Relaxed crystal structures

UScBi2 (R-3m), relaxed in PBE:
{"group": "R-3m", "cell": {"a": 4.333, "c": 21.978}, "sites": [["Sc", "3a", 0, 0, 0], ["U", "3b", 0, 0, 0.5], ["Bi", "6c", 0, 0, 0.2562]]}
